Relaxed structures from a DFT study of an O dangling bond (backed by two Hf) near the interface of amorphous HfO2 on monolayer WS2

They can include metastable forms and reference structures, such as a clean host or a free molecule. Learned potentials proposed many of the starting structures, and made any amorphous part.

A reaction's end (H10Hf46O96S32W16), relaxed in r2SCAN+rVV10:
200
Lattice="12.6808 0 0 0 10.9819 0 0 0 19.6542" pbc="T T T"
S 1.229 1.269 1.548
S 4.389 1.269 1.541
S 7.568 1.27 1.533
S 2.807 4.007 1.549
S 5.978 4.012 1.518
S 9.167 4.006 1.533
S 12.338 4.008 1.535
S 1.239 6.763 1.522
S 4.391 6.766 1.528
S 7.571 6.755 1.517
S 10.748 6.755 1.517
S 2.82 9.519 1.533
S 12.334 9.524 1.519
S 10.747 1.273 1.57
S 5.976 9.508 1.566
S 9.138 9.548 1.571
W 12.335 0.348 3.116
W 2.81 0.357 3.115
W 5.979 0.363 3.108
W 9.143 0.372 3.123
W 1.231 3.097 3.12
W 4.402 3.101 3.102
W 7.566 3.105 3.086
W 10.751 3.116 3.113
W 2.82 5.848 3.097
W 5.987 5.848 3.078
W 9.151 5.849 3.08
W 12.339 5.849 3.086
W 1.234 8.59 3.085
W 4.392 8.586 3.108
W 7.563 8.577 3.096
W 10.753 8.594 3.078
S 5.99 4.027 4.649
S 7.571 6.753 4.649
S 10.736 6.76 4.632
S 9.157 9.481 4.636
S 12.336 9.484 4.644
S 1.222 1.261 4.68
S 4.398 1.274 4.676
S 7.551 1.29 4.675
S 10.734 1.28 4.677
S 2.829 4.024 4.673
S 9.148 4.03 4.656
S 12.334 4.043 4.668
S 1.239 6.764 4.657
S 4.411 6.753 4.657
S 2.808 9.497 4.669
S 5.984 9.502 4.672
H 9.005 10.118 6.716
H 11.223 7.463 7.019
O 2.486 2.068 7.228
H 9.01 3.422 7.167
O 12.052 2.597 7.341
O 11.899 10.689 7.282
H 6.288 5.442 7.445
O 12.113 7.542 7.385
O 9.149 10.803 7.38
Hf 10.715 1.218 7.57
O 1.59 4.794 7.612
O 6.701 6.317 7.562
O 3.636 6.654 7.631
O 5.331 3.907 7.803
O 4.31 9.827 7.822
O 8.94 2.832 7.938
O 1.906 9.811 7.977
Hf 3.103 0.555 8.33
O 5.176 1.124 8.273
Hf 1.037 2.884 8.341
Hf 3.595 4.76 8.273
O 11.014 5.006 8.345
Hf 12.65 9.316 8.422
O 7.574 8.996 8.491
Hf 0.103 5.85 8.571
Hf 3.254 8.255 8.637
Hf 6.596 2.621 8.674
Hf 5.984 10.231 8.853
O 1.297 7.54 9.063
O 7.503 0.703 9.271
O 1.04 1.148 9.306
Hf 7.215 7.06 9.263
O 9.128 6.462 9.428
O 10.706 8.872 9.432
Hf 9.1 10.082 9.434
O 10.469 0.745 9.471
O 2.981 3.231 9.583
O 7.484 4.437 9.571
Hf 9.612 4.426 9.62
O 5.305 8.113 9.569
O 0.594 4.291 9.908
O 3.705 5.589 10.152
O 3.17 0.214 10.332
O 0.449 9.733 10.374
O 5.959 2.571 10.539
O 12.184 6.574 10.454
O 11.125 3.218 10.595
O 3.066 8.326 10.764
O 5.797 10.579 10.789
O 8.443 8.56 10.876
O 8.557 2.685 11.03
Hf 10.212 7.379 10.963
O 6.518 6.254 11.097
Hf 1.162 0.563 11.2
Hf 0.885 7.958 11.181
Hf 4.641 7.004 11.287
O 8.88 10.954 11.345
Hf 7.101 1.092 11.442
Hf 10.307 1.603 11.35
Hf 2.95 4.043 11.438
O 10.254 5.365 11.396
Hf 6.872 4.197 11.576
Hf 12.203 4.706 11.643
Hf 4.042 10.204 11.865
O 1.514 5.478 11.965
O 1.793 2.351 12.093
O 11.639 8.301 12.141
O 12.043 0.8 12.234
O 4.901 4.281 12.264
O 5.241 8.609 12.514
O 2.081 10.295 12.497
Hf 8.259 9.319 12.791
O 4.574 0.667 13.025
O 9.29 7.428 13.031
O 1.533 7.934 13.032
O 6.879 2.474 13.073
O 8.217 4.725 13.071
O 3.759 6.558 13.098
O 7.14 10.902 13.195
O 9.802 1.75 13.334
O 12.32 3.623 13.387
O 9.941 9.869 13.578
O 2.798 4.077 13.683
O 12.213 6.197 13.662
Hf 1.821 6.124 13.994
Hf 1.352 2.644 14.134
Hf 11.086 7.981 14.078
Hf 11.157 0.417 14.177
O 6.059 5.995 14.171
Hf 8.542 3.093 14.337
Hf 5.914 0.947 14.439
Hf 4.666 4.518 14.422
Hf 4.986 7.732 14.351
Hf 1.617 9.512 14.376
Hf 8.078 6.339 14.462
O 7.188 8.37 14.451
O 12.27 9.656 14.549
O 1.767 0.615 14.674
O 3.589 9.171 14.799
O 4.773 2.523 15.085
Hf 11.6 4.823 15.181
O 10.036 6.211 15.161
O 0.983 4.626 15.337
O 12.472 1.803 15.364
O 3.546 5.968 15.444
O 1.4 7.594 15.367
O 10.211 3.314 15.498
O 7.558 1.8 15.579
O 7.822 4.599 15.565
O 5.729 10.389 15.714
O 10.193 0.574 15.884
O 10.059 8.731 15.931
O 2.318 2.682 16.111
O 12.048 6.554 16.436
O 5.239 7.864 16.396
O 5.294 4.469 16.51
O 7.921 7.042 16.551
Hf 7.009 8.954 16.596
O 1.683 9.745 16.625
Hf 1.326 0.797 16.722
Hf 3.846 9.586 16.822
Hf 4.219 2.574 17.039
Hf 11.283 2.151 17.066
Hf 10.256 7.112 17.145
O 11.868 4.138 17.181
O 3.361 0.629 17.298
Hf 1.27 4.082 17.313
Hf 0.932 7.752 17.261
Hf 7.171 5.13 17.431
Hf 10.397 10.149 17.39
O 8.16 10.425 17.353
O 12.135 0.195 17.461
Hf 7.895 1.539 17.52
Hf 3.963 6.059 17.504
O 3.099 7.993 17.823
O 1.686 5.969 17.927
O 11.819 8.513 17.918
O 5.807 1.476 17.959
O 0.615 2.29 18.023
H 5.546 0.53 18.117
O 3.307 4.051 18.055
O 5.496 9.825 18.127
O 9.792 1.429 18.24
O 7.638 3.385 18.174
O 9.216 5.595 18.188
O 5.689 6.05 18.474
O 9.451 8.524 18.549
H 9.623 4.819 18.591
H 6.777 7.851 18.664
H 7.389 8.29 18.774
H 5.485 9.466 19.023
H 9.973 8.335 19.339

A reaction's end (H10Hf46O96S32W16), relaxed in r2SCAN+rVV10:
200
Lattice="12.6808 0 0 0 10.9819 0 0 0 19.6542" pbc="T T T"
S 4.357 1.311 1.548
S 7.534 1.312 1.544
S 5.946 4.049 1.538
S 9.132 4.045 1.55
S 12.301 4.046 1.546
S 1.203 6.8 1.529
S 7.54 6.797 1.543
S 10.713 6.79 1.53
S 2.788 9.56 1.538
S 12.298 9.563 1.522
S 1.194 1.31 1.554
S 10.711 1.317 1.578
S 2.773 4.046 1.56
S 4.35 6.814 1.556
S 5.941 9.554 1.556
S 9.099 9.587 1.573
W 2.776 0.398 3.12
W 5.945 0.398 3.115
W 9.109 0.411 3.13
W 12.3 0.388 3.12
W 1.196 3.135 3.13
W 4.367 3.139 3.115
W 7.533 3.144 3.104
W 10.717 3.155 3.127
W 2.78 5.884 3.109
W 5.952 5.885 3.101
W 9.12 5.885 3.097
W 12.304 5.888 3.097
W 1.201 8.63 3.089
W 4.364 8.639 3.115
W 7.521 8.627 3.105
W 10.716 8.632 3.082
S 10.703 6.802 4.644
S 9.122 9.52 4.638
S 12.3 9.522 4.645
S 1.187 1.299 4.686
S 4.363 1.311 4.683
S 7.517 1.324 4.686
S 10.701 1.315 4.685
S 2.793 4.061 4.685
S 5.954 4.064 4.667
S 9.115 4.069 4.675
S 12.301 4.082 4.681
S 1.204 6.806 4.666
S 4.372 6.8 4.667
S 7.537 6.8 4.662
S 2.773 9.54 4.674
S 5.949 9.547 4.686
H 8.998 10.122 6.71
H 11.231 7.455 7.021
O 2.492 2.062 7.222
H 9.014 3.423 7.165
O 12.058 2.598 7.338
O 11.91 10.692 7.276
O 12.124 7.537 7.379
O 9.158 10.799 7.377
H 6.289 5.444 7.452
Hf 10.723 1.217 7.563
O 1.602 4.789 7.614
O 6.701 6.319 7.571
O 3.647 6.646 7.648
O 5.335 3.903 7.801
O 4.32 9.818 7.822
O 8.944 2.833 7.936
O 1.916 9.805 7.972
Hf 3.11 0.55 8.322
O 5.183 1.121 8.266
Hf 1.044 2.879 8.34
Hf 3.602 4.751 8.286
O 11.019 5.009 8.343
Hf 12.661 9.312 8.411
O 7.576 8.991 8.49
Hf 0.112 5.844 8.571
Hf 3.266 8.249 8.647
Hf 6.601 2.619 8.671
Hf 5.991 10.229 8.852
O 1.307 7.537 9.063
O 7.511 0.702 9.263
O 1.051 1.14 9.301
Hf 7.215 7.057 9.275
O 9.129 6.455 9.429
O 10.715 8.861 9.421
Hf 9.112 10.072 9.425
O 10.479 0.736 9.462
O 2.988 3.216 9.586
O 7.485 4.439 9.572
Hf 9.618 4.421 9.616
O 5.309 8.106 9.586
O 0.594 4.282 9.899
O 3.728 5.567 10.171
O 3.179 0.203 10.325
O 0.451 9.73 10.362
O 5.961 2.571 10.538
O 12.201 6.564 10.457
O 11.133 3.21 10.582
O 3.074 8.308 10.774
O 5.799 10.592 10.783
O 8.454 8.553 10.868
O 8.57 2.682 11.022
Hf 10.223 7.367 10.955
O 6.523 6.254 11.115
Hf 1.174 0.551 11.194
Hf 0.89 7.963 11.177
Hf 10.323 1.593 11.336
Hf 4.638 6.988 11.312
O 8.893 10.947 11.332
Hf 7.119 1.089 11.429
O 10.265 5.354 11.391
Hf 2.976 4.009 11.455
Hf 6.875 4.193 11.576
Hf 12.215 4.69 11.64
Hf 4.051 10.208 11.862
O 1.542 5.438 11.968
O 1.811 2.327 12.091
O 11.649 8.293 12.133
O 12.054 0.787 12.216
O 4.92 4.295 12.296
O 5.268 8.624 12.496
O 2.084 10.26 12.482
Hf 8.273 9.315 12.78
O 4.552 0.671 13.039
O 9.301 7.414 13.016
O 1.537 7.899 13.026
O 6.887 2.46 13.058
O 8.215 4.717 13.072
O 3.795 6.578 13.168
O 7.144 10.896 13.174
O 9.817 1.728 13.318
O 12.324 3.597 13.371
O 9.956 9.852 13.562
O 2.825 4.042 13.683
O 12.219 6.174 13.657
Hf 1.82 6.09 13.992
Hf 1.361 2.62 14.139
Hf 11.092 7.968 14.07
Hf 11.185 0.394 14.164
O 6.063 6 14.238
Hf 8.564 3.052 14.311
Hf 5.059 7.791 14.344
Hf 5.922 0.935 14.431
Hf 8.099 6.333 14.445
O 7.22 8.347 14.435
Hf 1.628 9.477 14.369
Hf 4.678 4.512 14.467
O 12.283 9.63 14.534
O 1.758 0.576 14.659
O 3.586 9.128 14.81
O 4.837 2.543 15.142
Hf 11.602 4.797 15.181
O 10.046 6.207 15.162
O 0.976 4.576 15.319
O 12.474 1.78 15.357
O 1.401 7.56 15.361
O 10.218 3.292 15.482
O 3.456 5.834 15.503
O 7.577 1.777 15.554
O 7.865 4.577 15.551
O 5.743 10.308 15.606
O 10.201 0.557 15.849
O 10.082 8.724 15.923
O 2.318 2.628 16.099
O 12.066 6.514 16.448
O 5.229 7.818 16.416
O 5.347 4.546 16.598
O 7.921 7.032 16.569
Hf 6.994 8.951 16.611
O 1.681 9.704 16.627
Hf 1.329 0.759 16.708
Hf 3.856 9.536 16.842
Hf 11.266 2.112 17.057
Hf 4.285 2.476 17.102
Hf 10.292 7.128 17.145
O 11.877 4.093 17.173
O 3.365 0.576 17.292
Hf 1.282 4.002 17.292
Hf 0.932 7.725 17.256
O 8.151 10.411 17.313
O 12.137 0.161 17.431
Hf 7.269 5.088 17.373
Hf 10.376 10.174 17.393
Hf 7.82 1.518 17.515
Hf 3.859 5.995 17.473
O 3.084 7.935 17.833
O 5.854 1.533 17.905
O 1.714 5.911 17.887
O 11.838 8.483 17.929
O 0.613 2.239 18.024
O 7.842 3.408 18.137
O 3.316 3.993 18.065
O 5.502 9.75 18.098
O 9.799 1.302 18.223
O 9.258 5.63 18.21
H 5.64 10.711 18.254
H 9.658 4.842 18.596
O 5.701 6.009 18.57
O 9.482 8.533 18.562
H 7.557 8.179 18.782
H 6.825 8.368 18.83
H 5.867 6.612 19.302
H 10.037 8.355 19.332

A reaction's end (H10Hf46O96S32W16), relaxed in r2SCAN+rVV10:
200
Lattice="12.6808 0 0 0 10.9819 0 0 0 19.6542" pbc="T T T"
S 7.566 1.325 1.543
S 5.979 4.062 1.542
S 9.166 4.057 1.549
S 12.337 4.059 1.547
S 1.239 6.812 1.531
S 7.573 6.809 1.542
S 10.747 6.801 1.528
S 2.823 9.574 1.54
S 12.335 9.575 1.521
S 1.23 1.324 1.554
S 4.391 1.325 1.551
S 10.745 1.33 1.575
S 2.809 4.06 1.564
S 4.384 6.828 1.561
S 5.975 9.568 1.557
S 9.135 9.6 1.571
W 2.81 0.411 3.122
W 5.979 0.412 3.116
W 9.143 0.424 3.127
W 12.334 0.4 3.118
W 1.231 3.148 3.131
W 4.402 3.153 3.119
W 7.568 3.156 3.104
W 10.751 3.167 3.126
W 2.815 5.897 3.114
W 5.987 5.899 3.104
W 9.153 5.898 3.095
W 12.338 5.9 3.098
W 1.236 8.643 3.09
W 7.556 8.64 3.104
W 10.752 8.644 3.079
W 4.398 8.653 3.118
S 10.737 6.815 4.641
S 9.158 9.533 4.635
S 12.334 9.535 4.644
S 1.219 1.31 4.686
S 4.397 1.323 4.686
S 7.553 1.337 4.685
S 10.734 1.326 4.683
S 2.827 4.074 4.689
S 5.991 4.077 4.669
S 9.15 4.082 4.674
S 12.334 4.093 4.682
S 1.237 6.819 4.668
S 4.407 6.814 4.671
S 7.573 6.813 4.663
S 2.806 9.554 4.676
S 5.986 9.56 4.687
H 9.005 10.118 6.709
H 11.228 7.451 7.023
O 2.493 2.059 7.224
H 9.013 3.419 7.165
O 12.057 2.594 7.339
O 11.904 10.685 7.277
H 6.287 5.439 7.448
O 12.121 7.532 7.379
O 9.153 10.798 7.377
Hf 10.72 1.214 7.565
O 1.598 4.784 7.613
O 6.699 6.314 7.567
O 3.645 6.639 7.645
O 5.332 3.896 7.799
O 4.317 9.811 7.822
O 8.942 2.828 7.935
O 1.913 9.798 7.971
Hf 3.107 0.543 8.322
O 5.179 1.114 8.266
Hf 1.042 2.873 8.342
Hf 3.599 4.745 8.284
O 11.015 5.003 8.342
Hf 12.657 9.306 8.411
O 7.573 8.985 8.489
Hf 0.108 5.838 8.571
Hf 3.263 8.242 8.646
Hf 6.597 2.613 8.67
Hf 5.988 10.223 8.851
O 1.304 7.53 9.063
O 7.507 0.696 9.263
O 1.046 1.133 9.3
Hf 7.211 7.051 9.273
O 9.125 6.45 9.428
O 10.71 8.856 9.421
Hf 9.108 10.067 9.424
O 10.475 0.731 9.462
O 2.984 3.211 9.586
O 7.481 4.433 9.571
Hf 9.613 4.416 9.615
O 5.306 8.099 9.585
O 0.591 4.276 9.899
O 3.723 5.563 10.168
O 3.175 0.197 10.324
O 0.447 9.723 10.361
O 5.957 2.565 10.536
O 12.196 6.559 10.456
O 11.129 3.205 10.582
O 3.07 8.303 10.774
O 5.795 10.585 10.783
O 8.449 8.548 10.867
O 8.565 2.677 11.022
Hf 10.219 7.362 10.954
O 6.519 6.248 11.114
Hf 1.169 0.545 11.194
Hf 0.886 7.956 11.177
Hf 10.319 1.588 11.337
Hf 4.634 6.981 11.312
O 8.888 10.941 11.332
Hf 7.114 1.084 11.429
O 10.26 5.349 11.391
Hf 2.971 4.005 11.454
Hf 6.87 4.188 11.575
Hf 12.21 4.685 11.64
Hf 4.046 10.201 11.861
O 1.537 5.434 11.968
O 1.806 2.321 12.09
O 11.644 8.287 12.133
O 12.049 0.781 12.216
O 4.914 4.29 12.294
O 5.264 8.618 12.496
O 2.08 10.254 12.482
Hf 8.268 9.309 12.779
O 4.548 0.664 13.038
O 9.295 7.408 13.015
O 1.532 7.893 13.026
O 6.881 2.454 13.058
O 8.209 4.711 13.071
O 3.79 6.572 13.166
O 7.14 10.89 13.174
O 9.812 1.722 13.318
O 12.319 3.591 13.371
O 9.951 9.846 13.561
O 2.819 4.037 13.683
O 12.214 6.167 13.657
Hf 1.815 6.084 13.992
Hf 1.356 2.614 14.139
Hf 11.087 7.962 14.069
Hf 11.18 0.388 14.164
O 6.057 5.993 14.236
Hf 8.558 3.046 14.311
Hf 5.053 7.784 14.344
Hf 5.916 0.929 14.431
Hf 8.094 6.327 14.445
O 7.214 8.341 14.435
Hf 1.623 9.471 14.368
Hf 4.673 4.505 14.465
O 12.277 9.624 14.534
O 1.752 0.57 14.658
O 3.58 9.122 14.81
O 4.83 2.536 15.141
Hf 11.596 4.79 15.181
O 10.04 6.2 15.161
O 0.971 4.57 15.319
O 12.468 1.774 15.357
O 1.395 7.554 15.362
O 10.212 3.286 15.482
O 3.451 5.828 15.502
O 7.572 1.771 15.553
O 7.859 4.571 15.55
O 5.737 10.302 15.606
O 10.195 0.55 15.849
O 10.076 8.717 15.922
O 2.312 2.622 16.099
O 12.06 6.508 16.448
O 5.223 7.811 16.417
O 5.341 4.54 16.597
O 7.915 7.024 16.567
Hf 6.989 8.945 16.611
O 1.675 9.697 16.628
Hf 1.323 0.753 16.708
Hf 3.85 9.529 16.843
Hf 11.26 2.105 17.057
Hf 4.279 2.47 17.101
Hf 10.285 7.121 17.144
O 11.87 4.087 17.173
O 3.359 0.57 17.292
Hf 1.276 3.995 17.292
Hf 0.926 7.719 17.256
O 8.145 10.405 17.311
O 12.131 0.154 17.43
Hf 7.264 5.081 17.372
Hf 10.369 10.167 17.393
Hf 7.815 1.511 17.515
Hf 3.853 5.989 17.472
O 3.078 7.928 17.833
O 5.848 1.528 17.904
O 1.708 5.905 17.886
O 11.831 8.476 17.929
O 0.606 2.232 18.024
O 7.839 3.402 18.137
O 3.309 3.987 18.064
O 5.496 9.745 18.099
O 9.794 1.294 18.223
O 9.252 5.625 18.21
H 5.634 10.706 18.254
H 9.651 4.837 18.597
O 5.695 6 18.57
O 9.471 8.524 18.558
H 7.545 8.168 18.777
H 6.813 8.36 18.825
H 5.859 6.603 19.303
H 10.021 8.345 19.332

A reaction's end (H10Hf46O96S32W16), relaxed in r2SCAN+rVV10:
200
Lattice="12.6808 0 0 0 10.9819 0 0 0 19.6542" pbc="T T T"
S 7.581 1.353 1.541
S 5.995 4.088 1.544
S 9.181 4.082 1.549
S 12.353 4.085 1.547
S 1.256 6.837 1.531
S 7.588 6.834 1.541
S 10.763 6.825 1.526
S 2.84 9.601 1.538
S 12.352 9.601 1.517
S 1.246 1.351 1.553
S 4.407 1.353 1.551
S 10.761 1.357 1.572
S 2.826 4.087 1.565
S 4.401 6.855 1.563
S 5.991 9.596 1.555
S 9.152 9.627 1.565
W 2.825 0.438 3.121
W 5.995 0.439 3.115
W 9.159 0.45 3.122
W 12.349 0.426 3.115
W 1.247 3.175 3.131
W 4.418 3.179 3.12
W 7.584 3.183 3.105
W 10.767 3.192 3.126
W 2.831 5.925 3.115
W 6.003 5.926 3.106
W 9.169 5.924 3.094
W 12.355 5.926 3.097
W 1.252 8.669 3.087
W 4.415 8.681 3.118
W 7.573 8.666 3.1
W 10.768 8.67 3.074
S 10.752 6.843 4.638
S 9.176 9.559 4.629
S 12.35 9.561 4.64
S 1.233 1.336 4.684
S 4.413 1.349 4.686
S 10.749 1.349 4.68
S 7.57 1.362 4.684
S 2.843 4.1 4.691
S 6.007 4.104 4.671
S 9.167 4.107 4.674
S 12.35 4.119 4.682
S 1.252 6.847 4.668
S 4.424 6.843 4.672
S 7.59 6.842 4.662
S 2.822 9.581 4.674
S 6.004 9.587 4.685
H 9.004 10.113 6.708
H 11.225 7.443 7.02
O 2.489 2.051 7.227
H 9.008 3.413 7.166
O 12.052 2.587 7.34
O 11.894 10.677 7.278
H 6.281 5.429 7.444
O 12.117 7.523 7.38
O 9.144 10.793 7.377
Hf 10.713 1.208 7.566
O 1.591 4.775 7.614
O 6.694 6.303 7.563
O 3.638 6.629 7.642
O 5.324 3.885 7.797
O 4.309 9.8 7.822
O 8.936 2.82 7.935
O 1.906 9.787 7.97
Hf 3.1 0.533 8.322
O 5.172 1.103 8.265
Hf 1.036 2.864 8.344
Hf 3.591 4.735 8.281
O 11.007 4.995 8.343
Hf 12.65 9.298 8.411
O 7.567 8.976 8.489
Hf 0.101 5.829 8.572
Hf 3.256 8.23 8.645
Hf 6.589 2.604 8.669
Hf 5.981 10.213 8.851
O 1.297 7.52 9.064
O 7.499 0.687 9.263
O 1.038 1.122 9.299
Hf 7.202 7.04 9.27
O 9.117 6.441 9.428
O 10.702 8.848 9.42
Hf 9.1 10.059 9.424
O 10.468 0.723 9.463
O 2.977 3.203 9.587
O 7.472 4.423 9.57
Hf 9.605 4.408 9.616
O 5.298 8.088 9.584
O 0.583 4.266 9.901
O 3.714 5.554 10.166
O 3.167 0.188 10.324
O 0.439 9.714 10.361
O 5.948 2.556 10.536
O 12.188 6.55 10.456
O 11.12 3.197 10.583
O 3.063 8.293 10.774
O 5.787 10.575 10.782
O 8.442 8.539 10.867
O 8.557 2.668 11.023
Hf 10.21 7.354 10.954
O 6.511 6.238 11.113
Hf 1.16 0.535 11.194
Hf 0.879 7.946 11.177
Hf 10.31 1.579 11.338
Hf 4.626 6.97 11.312
O 8.881 10.933 11.332
Hf 7.105 1.074 11.428
O 10.251 5.341 11.391
Hf 2.961 3.996 11.453
Hf 6.862 4.178 11.574
Hf 12.201 4.677 11.641
Hf 4.037 10.19 11.86
O 1.527 5.426 11.968
O 1.796 2.312 12.09
O 11.636 8.278 12.134
O 12.041 0.771 12.217
O 4.905 4.283 12.293
O 5.256 8.607 12.495
O 2.071 10.244 12.481
Hf 8.259 9.299 12.779
O 4.538 0.653 13.039
O 9.286 7.398 13.015
O 1.523 7.883 13.027
O 6.871 2.445 13.057
O 8.2 4.701 13.071
O 3.781 6.563 13.167
O 7.131 10.881 13.174
O 9.803 1.712 13.319
O 12.309 3.581 13.371
O 9.942 9.836 13.561
O 2.81 4.027 13.682
O 12.204 6.158 13.657
Hf 1.805 6.074 13.993
Hf 1.346 2.604 14.138
Hf 11.077 7.952 14.07
Hf 11.171 0.378 14.165
O 6.048 5.984 14.237
Hf 8.548 3.036 14.311
Hf 5.045 7.776 14.344
Hf 5.907 0.918 14.43
Hf 8.084 6.317 14.445
O 7.205 8.331 14.435
Hf 1.613 9.461 14.369
Hf 4.663 4.496 14.464
O 12.267 9.614 14.534
O 1.741 0.559 14.658
O 3.57 9.111 14.811
O 4.821 2.526 15.139
Hf 11.586 4.781 15.182
O 10.03 6.191 15.161
O 0.96 4.56 15.319
O 12.459 1.764 15.357
O 1.385 7.544 15.362
O 10.202 3.276 15.482
O 3.44 5.817 15.502
O 7.562 1.761 15.553
O 7.849 4.561 15.55
O 5.728 10.29 15.605
O 10.185 0.54 15.85
O 10.065 8.708 15.923
O 2.302 2.611 16.098
O 12.049 6.498 16.449
O 5.213 7.801 16.417
O 5.33 4.529 16.596
O 7.905 7.014 16.567
Hf 6.979 8.935 16.611
O 1.665 9.687 16.628
Hf 1.314 0.742 16.708
Hf 3.839 9.518 16.843
Hf 11.25 2.095 17.058
Hf 4.27 2.46 17.1
Hf 10.274 7.112 17.144
O 11.86 4.077 17.173
O 3.35 0.56 17.291
Hf 1.266 3.985 17.292
Hf 0.915 7.709 17.257
O 8.134 10.396 17.312
O 12.121 0.144 17.43
Hf 7.254 5.071 17.372
Hf 10.359 10.157 17.395
Hf 7.805 1.502 17.515
Hf 3.842 5.978 17.471
O 3.067 7.917 17.834
O 5.839 1.518 17.903
O 1.697 5.894 17.886
O 11.819 8.467 17.931
O 0.596 2.222 18.024
O 7.83 3.392 18.136
O 3.299 3.976 18.064
O 5.485 9.736 18.098
O 9.784 1.282 18.224
O 9.241 5.616 18.211
H 5.623 10.697 18.252
H 9.639 4.829 18.599
O 5.683 5.989 18.57
O 9.457 8.514 18.558
H 7.531 8.155 18.773
H 6.799 8.345 18.82
H 5.841 6.59 19.305
H 10.003 8.332 19.334
